Relaxed structures: P4/mmm NbRu(101) on Pm-3m RuAl(100)

2 cells of NbRu(101) on 3 of RuAl(100), with [010] along [010]; the film is strained by −2.0% and −2.0% in the plane and +2.4% along its normal. The learned potential PET-MAD placed the film on the substrate, for up to three pairs of terminations. DFT then relaxed up to 6 Å on each side of the interface, with the rest of the substrate held and the rest of the film rigid, and the same atoms of each slab alone.

The interface (12 Al, 12 Nb and 24 Ru atoms), relaxed in r2SCAN+rVV10:
48
Lattice="2.9786 0 0 0 8.9359 0 0 0 38.4" pbc="T T F"
Al 1.49 1.49 7.239
Al 1.49 4.469 7.239
Al 1.49 7.448 7.239
Ru 0.001 2.977 8.505
Ru 0.001 5.956 8.505
Ru 0.001 8.934 8.505
Al 1.49 1.489 10.063
Al 1.49 4.468 10.063
Al 1.49 7.446 10.063
Ru 0 0 11.512
Ru 0 2.978 11.512
Ru 0 5.957 11.512
Al 1.49 1.483 13.005
Al 1.49 4.467 13.015
Al 1.49 7.452 13.006
Ru 0 0 14.51
Ru 0 2.945 14.506
Ru 0 5.989 14.505
Al 1.49 4.465 15.879
Al 1.489 1.461 16.031
Al 1.489 7.478 16.029
Ru 0 3.057 17.473
Ru 0 5.879 17.463
Ru 0 0.001 17.569
Nb 1.49 2.143 19.337
Nb 1.49 6.779 19.336
Ru 0.001 4.472 19.792
Ru 0.001 8.93 20.037
Nb 1.49 4.452 21.794
Ru 0.001 2.242 21.947
Ru 0.001 6.693 21.951
Nb 1.49 0.002 22.051
Ru 0.001 4.445 24.083
Ru 0.001 8.883 24.233
Nb 1.49 2.234 24.281
Nb 1.49 6.595 24.251
Ru 0.001 1.728 26.558
Nb 1.49 3.962 26.558
Ru 0.001 6.196 26.558
Nb 1.49 8.43 26.558
Nb 1.491 1.588 28.834
Nb 1.491 6.056 28.834
Ru 2.977 3.804 28.979
Ru 2.977 8.272 28.979
Ru 0.004 1.576 30.97
Ru 0.004 6.044 30.97
Nb 1.489 3.818 31.229
Nb 1.489 8.286 31.229

The strained slab of P4/mmm NbRu(101) alone (12 Nb and 12 Ru atoms), relaxed in r2SCAN+rVV10:
24
Lattice="2.9786 0 0 0 8.9359 0 0 0 25.6" pbc="T T F"
Nb 1.491 2.276 6.988
Nb 1.491 6.744 6.988
Ru 0.002 0.031 7.271
Ru 0.002 4.499 7.271
Nb 1.491 0.065 9.342
Ru 0.001 2.306 9.332
Nb 1.491 4.533 9.341
Ru 0.001 6.774 9.332
Ru 0.001 0.033 11.506
Ru 0.001 4.501 11.505
Nb 1.49 2.25 11.753
Nb 1.49 6.718 11.753
Ru 0.001 1.698 13.956
Nb 1.49 3.932 13.956
Ru 0.001 6.166 13.956
Nb 1.49 8.4 13.956
Nb 1.492 1.559 16.232
Nb 1.492 6.027 16.232
Ru 2.977 3.775 16.377
Ru 2.977 8.243 16.377
Ru 0.005 1.547 18.368
Ru 0.005 6.015 18.368
Nb 1.49 3.788 18.627
Nb 1.49 8.257 18.627
